Relaxed crystal structures

Cr2SnGe (I4/mmm), relaxed in r2SCAN:
{"group": "I4/mmm", "cell": {"a": 3.039, "c": 30.905}, "sites": [["Cr", "4e", 0, 0, 0.0875], ["Cr", "4e", 0, 0, 0.366], ["Sn", "4e", 0, 0, 0.1965], ["Ge", "4e", 0, 0, 0.4595]]}

Cr2SnGe (Pmc21), relaxed in r2SCAN:
{"group": "Pmc2_1", "cell": {"a": 8.145, "b": 3.304, "c": 5.312}, "sites": [["Cr", "4c", 0.2701, 0.2213, 0], ["Sn", "2a", 0, 0.2613, 0.348], ["Ge", "2b", 0.5, 0.2763, 0.6441]]}

Cr2SnGe (Pmma), relaxed in r2SCAN:
{"group": "Pmma", "cell": {"a": 4.241, "b": 4.252, "c": 54.322}, "sites": [["Sn", "2e", 0.25, 0, 0.0166], ["Ge", "2f", 0.25, 0.5, 0.045], ["Sn", "2f", 0.75, 0.5, 0.074], ["Ge", "2e", 0.75, 0, 0.1026], ["Sn", "2e", 0.25, 0, 0.1314], ["Ge", "2f", 0.25, 0.5, 0.16], ["Sn", "2f", 0.75, 0.5, 0.1889], ["Ge", "2e", 0.75, 0, 0.2175], ["Sn", "2e", 0.25, 0, 0.2465], ["Ge", "2f", 0.25, 0.5, 0.2762], ["Sn", "2f", 0.75, 0.5, 0.3103], ["Ge", "2e", 0.25, 0, 0.3235], ["Cr", "2f", 0.25, 0.5, 0.3508], ["Cr", "2e", 0.75, 0, 0.3491], ["Cr", "2e", 0.25, 0, 0.3769], ["Cr", "2f", 0.75, 0.5, 0.3772], ["Cr", "2f", 0.25, 0.5, 0.4047], ["Cr", "2e", 0.75, 0, 0.4044], ["Cr", "2e", 0.25, 0, 0.4317], ["Cr", "2f", 0.75, 0.5, 0.4319], ["Cr", "2f", 0.25, 0.5, 0.4591], ["Cr", "2e", 0.75, 0, 0.4591], ["Cr", "2e", 0.25, 0, 0.4863], ["Cr", "2f", 0.75, 0.5, 0.4864]]}

Cr2SnGe (P-3m1), relaxed in r2SCAN:
{"group": "P-3m1", "cell": {"a": 4.278, "c": 63.071}, "sites": [["Cr", "2d", "1/3", "2/3", 0.0067], ["Cr", "2c", 0, 0, 0.0202], ["Cr", "2d", "2/3", "1/3", 0.0338], ["Cr", "2d", "1/3", "2/3", 0.0472], ["Cr", "2c", 0, 0, 0.0607], ["Cr", "2d", "2/3", "1/3", 0.0743], ["Cr", "2d", "1/3", "2/3", 0.0876], ["Cr", "2c", 0, 0, 0.1013], ["Cr", "2d", "2/3", "1/3", 0.1147], ["Cr", "2d", "1/3", "2/3", 0.127], ["Cr", "2c", 0, 0, 0.1439], ["Cr", "2d", "2/3", "1/3", 0.1535], ["Ge", "2d", "1/3", "2/3", 0.167], ["Sn", "2d", "1/3", "2/3", 0.209], ["Ge", "2c", 0, 0, 0.2233], ["Sn", "2c", 0, 0, 0.2653], ["Ge", "2d", "2/3", "1/3", 0.2797], ["Sn", "2d", "2/3", "1/3", 0.3217], ["Ge", "2d", "1/3", "2/3", 0.3361], ["Sn", "2d", "1/3", "2/3", 0.3781], ["Ge", "2c", 0, 0, 0.3925], ["Sn", "2c", 0, 0, 0.4345], ["Ge", "2d", "2/3", "1/3", 0.449], ["Sn", "2d", "2/3", "1/3", 0.4907]]}

Cr2SnGe (P-3m1), relaxed in r2SCAN:
{"group": "P-3m1", "cell": {"a": 4.275, "c": 84.142}, "sites": [["Cr", "2d", "1/3", "2/3", 0.0051], ["Cr", "2c", 0, 0, 0.0152], ["Cr", "2d", "2/3", "1/3", 0.0253], ["Cr", "2d", "1/3", "2/3", 0.0354], ["Cr", "2c", 0, 0, 0.0455], ["Cr", "2d", "2/3", "1/3", 0.0556], ["Cr", "2d", "1/3", "2/3", 0.0657], ["Cr", "2c", 0, 0, 0.0758], ["Cr", "2d", "2/3", "1/3", 0.086], ["Cr", "2d", "1/3", "2/3", 0.0961], ["Cr", "2c", 0, 0, 0.1061], ["Cr", "2d", "2/3", "1/3", 0.1164], ["Cr", "2d", "1/3", "2/3", 0.1264], ["Cr", "2c", 0, 0, 0.1356], ["Cr", "2d", "2/3", "1/3", 0.1483], ["Cr", "2d", "1/3", "2/3", 0.1555], ["Ge", "2c", 0, 0, 0.1656], ["Sn", "2c", 0, 0, 0.1971], ["Ge", "2d", "2/3", "1/3", 0.2079], ["Sn", "2d", "2/3", "1/3", 0.2394], ["Ge", "2d", "1/3", "2/3", 0.2501], ["Sn", "2d", "1/3", "2/3", 0.2816], ["Ge", "2c", 0, 0, 0.2924], ["Sn", "2c", 0, 0, 0.3239], ["Ge", "2d", "2/3", "1/3", 0.3347], ["Sn", "2d", "2/3", "1/3", 0.3662], ["Ge", "2d", "1/3", "2/3", 0.3771], ["Sn", "2d", "1/3", "2/3", 0.4085], ["Ge", "2c", 0, 0, 0.4194], ["Sn", "2c", 0, 0, 0.4509], ["Ge", "2d", "2/3", "1/3", 0.4617], ["Sn", "2d", "2/3", "1/3", 0.493]]}

Cr2SnGe (P21/m), relaxed in r2SCAN:
{"group": "P2_1/m", "cell": {"a": 4.216, "b": 4.212, "c": 48.035, "beta": 89.86}, "sites": [["Cr", "2e", 0.257, 0.25, 0.2513], ["Cr", "2e", 0.2553, 0.25, 0.3142], ["Cr", "2e", 0.2517, 0.25, 0.4426], ["Cr", "2e", 0.2483, 0.25, 0.5575], ["Cr", "2e", 0.2465, 0.25, 0.6207], ["Cr", "2e", 0.243, 0.25, 0.7484], ["Cr", "2e", 0.7561, 0.25, 0.2821], ["Cr", "2e", 0.7544, 0.25, 0.3466], ["Cr", "2e", 0.7526, 0.25, 0.4114], ["Cr", "2e", 0.7474, 0.25, 0.5886], ["Cr", "2e", 0.7456, 0.25, 0.6534], ["Cr", "2e", 0.7439, 0.25, 0.7179], ["Sn", "2e", 0.7478, 0.25, 0.0321], ["Sn", "2e", 0.7413, 0.25, 0.904], ["Sn", "2e", 0.7604, 0.25, 0.162], ["Sn", "2e", 0.7396, 0.25, 0.8381], ["Sn", "2e", 0.7587, 0.25, 0.0961], ["Sn", "2e", 0.7522, 0.25, 0.968], ["Ge", "2e", 0.2535, 0.25, 0.379], ["Ge", "2e", 0.2447, 0.25, 0.6858], ["Ge", "2e", 0.7578, 0.25, 0.2196], ["Ge", "2e", 0.7508, 0.25, 0.474], ["Ge", "2e", 0.7492, 0.25, 0.526], ["Ge", "2e", 0.7422, 0.25, 0.7804]]}
